Relaxed surfaces of HoAuIn (P-62m)

Miller indices refer to the conventional cell with roughly a = 7.6 Å, c = 3.9 Å. A slab's termination, or an adsorbate's site, needn't be the most stable one. Unless it was free, the lattice is the bulk crystal's, which may come from another functional.

A (11-21) slab (12 Au, 12 Ho and 12 In atoms), relaxed in PBEsol with the first 18 atoms held:
36
Lattice="8.5861 0 0 -1.7055 8.415 0 0 0 24.8512" pbc="T T F"
Au 1.725 2.11 10.387
In 6.837 8.362 10.464
Ho 4.83 5.907 10.919
In 4.399 2.608 11.029
In 1.682 4.83 11.029
Ho 7.552 2.958 11.48
Ho 1.399 7.989 11.48
Au 6.018 0.36 11.746
Au -0.843 5.97 11.746
Au 3.45 4.219 13.105
In 1.682 2.057 13.181
Ho 6.555 8.017 13.636
In 6.124 4.717 13.746
In 3.407 6.939 13.746
Ho 4.83 1.683 14.198
Ho 0.691 5.068 14.198
Au 7.743 2.469 14.464
Au 0.882 8.079 14.464
Au 0.032 0.039 7.735
In 5.182 6.337 7.74
In 2.763 0.622 8.093
In 0.06 2.831 8.093
Ho 3.152 3.855 8.331
Ho 5.874 0.927 8.746
Ho -0.258 5.942 8.746
Au 6.103 3.945 9.063
Au 2.654 6.765 9.063
Au 5.202 6.361 15.865
In 3.472 4.247 16.116
Ho 1.46 1.785 16.258
In 7.038 0.612 16.681
In -0.799 7.019 16.681
Ho 6.578 3.792 16.776
Ho 2.41 7.2 16.776
Au 4.392 1.684 16.952
Au 0.778 4.639 16.952

A (21-30) slab (15 Au, 15 Ho and 15 In atoms), relaxed in PBEsol with the first 14 atoms held:
45
Lattice="3.8486 0 0 0 20.3069 0 0 0 27.0642" pbc="T T F"
Ho 0 10.721 11.366
Au 0 0 11.857
Au 1.924 15.955 12.695
Ho 0 2.917 12.868
In 1.924 8.784 13.043
Au 1.924 11.604 13.532
In 1.924 5.337 13.706
In 1.924 0.383 13.847
Ho 0 13.922 13.85
Ho 0 17.973 13.878
Au 0 7.252 14.37
Au 1.924 2.901 15.207
Ho 0 10.169 15.38
In 1.924 16.037 15.555
Au 1.924 1.448 7.76
Ho 0 8.651 8.129
In 1.924 14.631 8.106
In 1.924 11.128 8.366
In 1.924 6.082 8.623
Au 1.924 17.425 8.579
Ho 0 19.723 8.73
Ho 0 3.459 8.846
Au 0 12.969 9.302
Au 1.924 8.669 10.232
Ho 0 16.003 10.308
In 1.924 1.53 10.587
Au 1.924 4.341 10.994
In 1.924 18.423 11.219
Ho 0 6.624 11.327
In 1.924 13.441 11.291
Au 1.924 18.845 16.07
In 1.924 12.587 16.201
In 1.924 7.72 16.292
Ho 0 0.867 16.364
Ho 0 4.903 16.423
Au 0 14.494 16.852
Ho 0 17.377 17.849
Au 1.924 10.209 17.866
In 1.924 3.063 18.277
Au 1.924 5.85 18.413
Ho 0 8.168 18.698
Ho 0 12.185 18.787
In 1.924 14.867 18.997
In 1.924 19.579 19.009
Au 0 1.244 19.1

A (20-21) slab (30 Au, 30 Ho and 30 In atoms), relaxed in PBEsol with the first 28 atoms held:
90
Lattice="10.8699 0 0 -5.4195 14.362 0 0 0 27.9169" pbc="T T F"
Ho 7.63 1.23 11.935
Au -1.347 3.593 11.862
Ho 4.92 8.411 11.935
Au -4.057 10.774 11.862
In 2.094 6.827 12.701
In -0.616 14.008 12.701
Ho -1.074 6.148 13.466
Au 6.813 6.673 13.539
Ho -3.784 13.329 13.466
Au 4.103 13.854 13.539
In 7.529 3.924 13.888
In 4.819 11.105 13.888
In 2.657 2.086 14.029
Au 5.45 2.057 13.958
Ho 4.361 4.945 13.958
Au 2.741 9.238 13.958
In -0.053 9.267 14.029
Ho 1.651 12.126 13.958
Au 1.378 4.622 14.378
Au -1.332 11.803 14.378
Ho -0.515 2.258 14.45
Ho -3.224 9.439 14.45
In 7.529 0.675 15.216
In 4.819 7.856 15.216
Ho 1.651 7.177 15.982
Ho -1.059 14.358 15.982
Au 1.378 0.52 16.055
Au -1.332 7.701 16.055
In 7.46 4.868 7.824
In 2.116 1.657 8.583
Ho 4.348 3.976 8.62
In -0.597 8.882 8.56
Ho 1.668 11.169 8.656
Au 1.45 4.47 8.774
In 5.255 7.099 8.76
Au -1.248 11.673 8.792
In 2.568 14.321 8.777
Au 10.699 0.028 8.918
Au 7.993 7.339 8.921
Ho 9.738 2.807 8.978
Ho 7.002 10.093 9.026
Au 6.845 2.517 9.416
Ho 2.165 7.327 9.446
Au 4.123 9.684 9.411
Ho 4.907 0.163 9.465
In -0.764 5.804 9.96
In -3.425 13.035 9.997
Ho 4.338 12.28 10.855
Ho 7.008 5.12 10.994
Au 4.06 5.641 11.025
Au 1.379 12.809 11.027
Au 2.68 0.993 11.424
In 4.743 2.839 11.413
Au -0.035 8.14 11.401
In 2.032 10.003 11.423
In -0.07 1.033 11.52
Ho 1.585 3.909 11.487
In -2.776 8.233 11.523
Ho -1.105 11.082 11.498
In -0.616 4.945 16.388
Ho 7.123 5.997 16.42
In -3.304 12.119 16.402
Ho 4.418 13.168 16.425
In 5.486 3.109 16.509
Au 8.258 3.067 16.507
In 2.749 10.282 16.489
Au 5.528 10.266 16.503
Ho 2.261 3.325 16.922
Au 4.123 5.663 16.89
Au 1.41 12.822 16.893
Ho -0.472 10.473 17.069
In -3.289 8.99 17.933
In -0.527 1.782 17.951
Ho 7.137 0.988 18.459
Au 4.111 1.485 18.504
Ho 4.409 8.186 18.462
Au 1.399 8.657 18.503
Ho -1.022 7.059 18.888
Ho -3.676 14.151 18.939
Au 0.057 4.329 18.982
Au -2.564 11.437 19.013
Au 6.834 6.532 19.127
In -0.481 13.174 19.138
Au 4.156 13.676 19.137
In 2.259 5.968 19.164
In 8.195 3.991 19.335
Ho 5.003 4.232 19.295
Ho 2.28 11.392 19.263
In 5.507 11.14 19.354
In 2.086 2.837 20.099

A (20-21) slab (15 Au, 15 Ho and 15 In atoms), relaxed in PBEsol with the first 15 atoms held:
45
Lattice="7.6753 0 0 3.8376 10.17 0 0 0 27.1512" pbc="T T F"
Ho 4.588 2.913 11.443
Au 7.675 2.913 11.443
In 6.662 0.309 11.514
Au 3.838 0.008 11.862
Ho 9.219 7.573 11.935
In 2.027 4.369 12.701
Ho 1.544 1.165 13.466
Au 3.838 8.73 13.539
In 6.662 8.429 13.888
In 6.662 3.222 14.029
Ho 4.588 5.826 13.958
Au 7.675 5.826 13.958
Au 3.838 2.921 14.378
Ho 5.381 0.316 14.45
In 9.702 7.282 15.216
In 5.731 8.714 7.757
In 6.84 2.612 8.566
Ho 5.478 5.502 8.617
Au 3.973 2.982 8.755
In 2.876 7.465 8.777
Au 11.345 10.107 8.92
Ho 8.418 10.168 8.973
Au 7.73 7.336 9.386
Ho 9.246 4.653 9.455
In 1.951 1.406 10.02
Au 3.832 5.822 11.026
Ho 5.369 8.403 10.979
In 6.696 5.484 11.406
Ho 1.567 4.109 15.989
Au 7.657 1.512 16.095
In 2.838 1.192 16.397
Ho 4.584 8.807 16.419
In 6.686 6.223 16.485
Au 7.711 8.81 16.499
Au 3.84 5.871 16.904
Ho 5.364 3.284 17.063
In 5.789 0.129 17.958
Au 7.741 4.412 18.477
Ho 9.25 7.039 18.465
Ho 0.766 1.604 18.895
Au 3.717 1.664 19.003
Au 4.002 8.739 19.125
In 2.859 4.232 19.187
Ho 5.49 6.182 19.268
In 6.855 9.126 19.323

A (21-31) slab (15 Au, 15 Ho and 15 In atoms), relaxed in PBEsol with the first 17 atoms held:
45
Lattice="8.5861 0 0 0.0196 10.8699 0 0 0 25.5672" pbc="T T F"
Ho 4.83 6.532 11.502
Ho 1.399 8.688 11.525
Au 4.313 9.515 11.586
Au 1.725 2.722 11.937
In 1.682 5.516 11.878
Au 7.743 6.799 12.287
In 4.399 3.364 12.433
In 8.543 0.647 12.551
Ho 7.552 3.817 12.783
Ho 3.105 0.54 13.629
Ho 6.555 9.254 13.606
Au 6.018 1.367 13.69
Au 3.45 5.444 14.04
In 3.407 8.238 13.981
Au 0.882 9.521 14.391
In 6.124 6.086 14.537
In 1.682 3.369 14.655
In 6.894 10.757 7.657
Au 6.796 7.991 7.809
In 0.84 8.768 8.217
Au 4.528 1.312 8.319
In 5.064 5.988 8.26
Ho 4.113 9.171 8.674
Ho 8.232 5.933 9.422
In 8.56 2.843 9.49
Ho 3.102 3.819 9.462
Au 2.602 6.818 9.486
Au 8.552 0.084 9.845
Au 6.033 4.106 10.185
In 2.617 0.648 10.264
In 6.882 8.827 10.489
Ho 5.885 1.147 10.726
Ho 0.681 6.57 14.858
Ho 8.282 1.142 15.708
Ho 4.861 3.228 15.741
Au 7.7 4.056 15.867
Au 5.184 8.216 16.191
In 5.21 0.113 16.263
Au 2.568 1.319 16.472
In 7.803 9.039 16.815
Ho 2.42 9.288 16.85
In 3.56 6.075 16.958
Ho 1.421 3.881 17.562
Ho 6.662 6.059 17.585
Au 0.874 6.801 17.644

A (21-31) slab (15 Au, 15 Ho and 15 In atoms), relaxed in PBEsol with the first 18 atoms held:
45
Lattice="8.5861 0 0 0.0196 10.8699 0 0 0 26.2094" pbc="T T F"
Ho 6.555 9.254 11.443
Ho 3.105 0.54 11.466
Au 6.018 1.367 11.527
In 3.407 8.238 11.818
Au 3.45 5.444 11.878
Au 0.882 9.521 12.228
In 6.124 6.086 12.374
In 1.682 3.369 12.492
Ho 0.691 6.539 12.724
Ho 8.26 1.106 13.547
Ho 4.83 3.262 13.57
Au 7.743 4.089 13.631
In 5.112 0.09 13.922
Au 5.175 8.166 13.981
Au 2.588 1.373 14.332
In 7.849 8.809 14.478
In 3.407 6.091 14.596
Ho 2.416 9.261 14.827
Au 0.023 10.654 7.827
In 2.589 0.66 8.147
In 6.788 8.687 8.188
Ho 5.839 0.879 8.681
Ho 4.805 6.58 9.446
Ho 1.383 8.664 9.368
Au 4.313 9.514 9.447
In 1.707 5.534 9.489
Au 1.714 2.779 9.786
In 4.453 3.434 9.984
Au 7.766 6.842 10.142
In 0.012 0.707 10.426
Ho 7.576 3.873 10.648
Ho 6.574 5.933 15.614
Ho 1.443 3.839 15.677
Au 0.884 6.811 15.728
Au 6.864 0.057 16.16
In 7 2.875 16.294
Au 4.339 4.03 16.393
In 0.879 0.806 16.735
Ho 4.089 1.143 16.796
In 5.128 8.902 16.873
Ho 3.092 6.498 17.62
Ho 8.257 8.628 17.606
Au 2.468 9.457 17.595
In 0.051 5.242 18.163
Au 6.224 6.64 18.259

A (30-31) slab (36 Au, 36 Ho and 36 In atoms), relaxed in PBEsol:
108
Lattice="7.6753 0 0 0 26.6447 0 0 0 26.8611" pbc="T T F"
Au 0.045 26.368 7.884
In 6.637 23.862 7.951
Ho 4.569 26.413 7.97
In 2.959 10.976 8.208
Ho 1.601 21.983 8.226
Ho 5.454 8.774 8.304
In 1.982 1.674 8.448
In 6.811 5.87 8.686
Au 0.18 10.521 8.743
In 5.738 14.953 8.714
Au 3.858 23.803 8.727
In 2.967 19.062 8.806
Au 3.99 6.311 8.872
Au 0.133 19.511 8.912
Ho 1.583 8.048 9.239
Ho 5.386 21.252 9.214
Au 7.57 3.315 9.472
Ho 4.559 3.356 9.588
Au 3.616 16.449 9.599
Ho 0.72 16.589 9.66
In 2.811 13.803 9.821
Ho 5.406 11.917 10.021
Ho 1.557 25.236 9.985
In 6.666 0.847 10.176
In 1.973 4.94 10.314
In 5.745 18.144 10.316
Au 7.658 22.706 10.501
Au 3.825 0.618 10.575
Au 3.83 9.411 10.614
Au 0.008 13.893 10.588
In 2.83 22.405 10.996
In 6.663 9.164 11.081
Ho 5.391 24.665 11.103
Ho 1.551 11.305 11.178
Au 0.009 6.601 11.42
Au 3.87 19.883 11.498
Ho 4.569 6.637 11.568
Ho 0.693 19.942 11.594
Ho 1.526 2.021 11.857
Ho 5.286 15.249 11.918
In 6.656 4.103 12.029
In 2.785 17.435 12.078
Au 3.827 3.881 12.429
Au 7.61 17.177 12.435
In 5.832 21.666 12.44
In 2.003 8.297 12.49
Au 3.805 12.722 12.452
Au 7.67 26.16 12.464
In 6.648 12.49 12.919
In 2.827 25.948 12.904
Ho 1.551 14.629 13
Ho 5.375 1.382 13.109
Ho 0.733 23.374 13.342
Au 3.842 23.388 13.356
Au 0.004 9.947 13.505
Ho 4.571 9.96 13.519
Ho 1.537 5.307 13.752
Ho 5.388 18.706 13.861
In 2.811 20.844 13.942
In 6.665 7.386 13.958
Au 7.664 2.808 14.432
Au 3.832 7.174 14.397
In 1.995 11.668 14.421
Au 3.772 16.157 14.426
Au 7.642 20.612 14.409
In 5.841 25.038 14.371
In 2.818 2.586 14.832
In 6.623 15.899 14.783
Ho 1.448 18.085 14.943
Ho 5.363 4.669 15.004
Ho 0.731 0.053 15.294
Ho 4.531 13.393 15.267
Au 3.847 0.088 15.441
Au 0.033 13.451 15.364
Ho 5.389 22.029 15.683
Ho 1.554 8.669 15.758
In 2.826 24.171 15.78
In 6.667 10.929 15.865
Au 7.668 23.924 16.247
Au 7.663 6.071 16.286
Au 3.846 19.441 16.273
Au 3.82 10.628 16.36
In 5.811 1.75 16.547
In 1.908 15.19 16.545
In 2.828 5.843 16.685
Ho 1.569 21.417 16.84
Ho 5.395 8.099 16.876
In 6.649 19.532 17.04
Ho 4.558 16.745 17.201
Ho 0.722 3.334 17.273
Au 7.453 16.885 17.262
Au 3.732 3.374 17.389
Ho 1.548 12.082 17.648
Ho 5.421 25.286 17.622
Au 3.971 13.823 17.949
Au 0.152 0.378 17.989
Au 0.021 9.532 18.134
In 6.805 14.273 18.055
In 1.9 18.382 18.147
Au 4.018 22.813 18.118
In 2.973 0.82 18.175
In 5.82 5.016 18.414
Ho 5.438 11.351 18.635
Ho 1.616 24.56 18.557
In 6.797 22.358 18.653
Ho 0.731 6.921 18.891
In 2.799 9.472 18.91
Au 3.882 6.967 18.977

A (10-10) slab (12 Au, 12 Ho and 12 In atoms), relaxed in PBEsol:
36
Lattice="3.8486 0 0 0 15.3506 0 0 0 28.634" pbc="T T F"
In 1.924 5.455 7.272
Au 0 7.356 7.886
Ho 0 3.101 7.965
In 1.924 8.854 9.21
In 1.924 0.88 9.267
Au 1.924 3.865 9.936
Au 1.924 11.539 9.991
Ho 0 13.861 10.347
Ho 0 6.166 10.365
Ho 0 2.302 11.642
Ho 0 9.993 11.572
Au 1.924 0.044 12.081
Au 1.924 7.724 12.061
In 1.924 4.896 12.585
In 1.924 12.605 12.617
In 1.924 1.838 14.317
Au 0 3.852 14.317
Ho 0 6.961 14.317
In 1.924 9.505 14.317
Au 0 11.509 14.317
Ho 0 14.67 14.317
In 1.924 4.896 16.049
In 1.924 12.605 16.017
Au 1.924 0.044 16.553
Au 1.924 7.724 16.573
Ho 0 2.302 16.992
Ho 0 9.993 17.062
Ho 0 6.166 18.269
Ho 0 13.861 18.287
Au 1.924 11.539 18.643
Au 1.924 3.865 18.698
In 1.924 0.88 19.367
In 1.924 8.854 19.424
Ho 0 3.101 20.669
Au 0 7.356 20.748
In 1.924 5.455 21.362

A (11-20) slab (9 Au, 9 Ho and 9 In atoms), relaxed in PBEsol with the first 9 atoms held:
27
Lattice="3.8486 0 0 0 13.294 0 0 0 26.0553" pbc="T T F"
In 1.924 4.892 11.508
In 1.924 8.402 11.508
Au 1.924 2.216 12.521
Au 0 6.647 12.521
Au 1.924 11.078 12.521
Ho 0 0 13.272
Ho 0 3.974 14.064
Ho 0 9.32 14.064
In 1.924 6.647 14.548
In 1.924 1.828 7.713
In 1.924 11.466 7.713
Au 0 0 8.583
Au 1.924 4.431 8.726
Au 1.924 8.863 8.726
Ho 0 6.647 9.35
Ho 0 2.707 10.167
Ho 0 10.587 10.167
In 1.924 0 10.659
In 1.924 1.767 15.324
In 1.924 11.527 15.324
Au 0 0 16.298
Au 1.924 4.437 16.489
Au 1.924 8.857 16.489
Ho 0 6.647 17.037
Ho 0 2.647 17.764
Ho 0 10.647 17.764
In 1.924 0 18.458

A (10-11) slab (12 Au, 12 Ho and 12 In atoms), relaxed in PBEsol with the first 14 atoms held:
36
Lattice="7.6753 0 0 3.8376 7.6807 0 0 0 28.3366" pbc="T T F"
In 10.5 7.126 11.88
Au 7.675 6.727 12.111
Ho 4.588 1.928 12.666
Au 7.675 1.928 12.666
Au 3.838 4.81 13.221
In 6.662 4.411 13.452
Ho 5.381 7.296 14.005
In 2.027 2.893 14.331
Ho 9.219 6.17 14.657
In 6.662 1.374 15.211
Au 3.838 0.975 15.441
Ho 4.588 3.857 15.996
Au 7.675 3.857 15.996
Au 3.838 6.738 16.552
In 5.954 6.873 7.821
Ho 1.562 2.374 8.249
In 2.929 5.241 8.515
Au 7.768 4.922 8.935
Au 7.595 0.063 9.282
Ho 4.645 0.047 9.371
In 6.595 2.535 9.968
Au 3.802 2.909 9.991
Ho 5.36 5.354 10.652
In 2.003 0.896 10.996
Ho 9.21 4.252 11.35
In 6.693 6.341 16.812
Ho 1.548 1.541 17.252
In 9.68 4.897 17.664
Ho 5.366 0.424 18.056
Au 3.773 2.893 18.722
In 6.564 3.324 18.688
Ho 4.657 5.793 19.229
Au 7.699 5.778 19.438
Au 7.843 0.947 19.624
In 2.921 0.529 20.188
Ho 9.167 3.424 20.366

A (31-40) slab (18 Au, 18 Ho and 18 In atoms), relaxed in PBEsol with the first 21 atoms held:
54
Lattice="3.8486 0 0 0 27.6736 0 0 0 26.381" pbc="T T F"
Au 1.924 26.609 11.23
Ho 0 1.273 11.337
Ho 0 17.898 11.357
Au 1.924 10.644 11.845
In 1.924 20.384 11.972
Au 0 22.352 12.459
In 1.924 15.463 12.563
In 1.924 3.534 12.842
Ho 0 12.761 12.84
Au 1.924 6.386 13.074
Ho 0 8.723 13.18
Ho 0 25.348 13.201
Au 1.924 18.094 13.688
In 1.924 0.161 13.816
Au 0 2.129 14.303
In 1.924 22.914 14.406
In 1.924 10.985 14.686
Ho 0 20.211 14.684
Au 1.924 13.837 14.917
Ho 0 5.125 15.044
Ho 0 16.174 15.024
Ho 0 2.962 7.947
In 1.924 5.439 7.914
Au 1.924 23.435 8.264
In 1.924 0.448 8.691
Au 0 7.211 8.889
Ho 0 25.544 9.155
In 1.924 16.362 9.262
Ho 0 21.47 9.4
Au 1.924 19.167 9.458
Ho 0 10.445 9.713
In 1.924 12.928 9.812
Au 1.924 3.174 10.044
Au 0 14.82 10.603
In 1.924 8.021 10.672
Ho 0 5.303 10.997
In 1.924 23.762 11.066
Au 1.924 25.537 15.526
In 1.924 7.592 15.659
Au 0 9.555 16.114
In 1.924 2.726 16.178
Ho 0 27.607 16.539
In 1.924 18.526 16.723
Au 1.924 21.294 16.664
Ho 0 12.522 16.85
Ho 0 23.678 16.927
Au 1.924 5.336 17.523
Au 0 16.797 17.713
In 1.924 14.821 17.78
Ho 0 7.4 18.246
In 1.924 10.111 18.201
Au 1.924 0.947 18.459
Ho 0 3.345 18.505
In 1.924 25.772 18.547
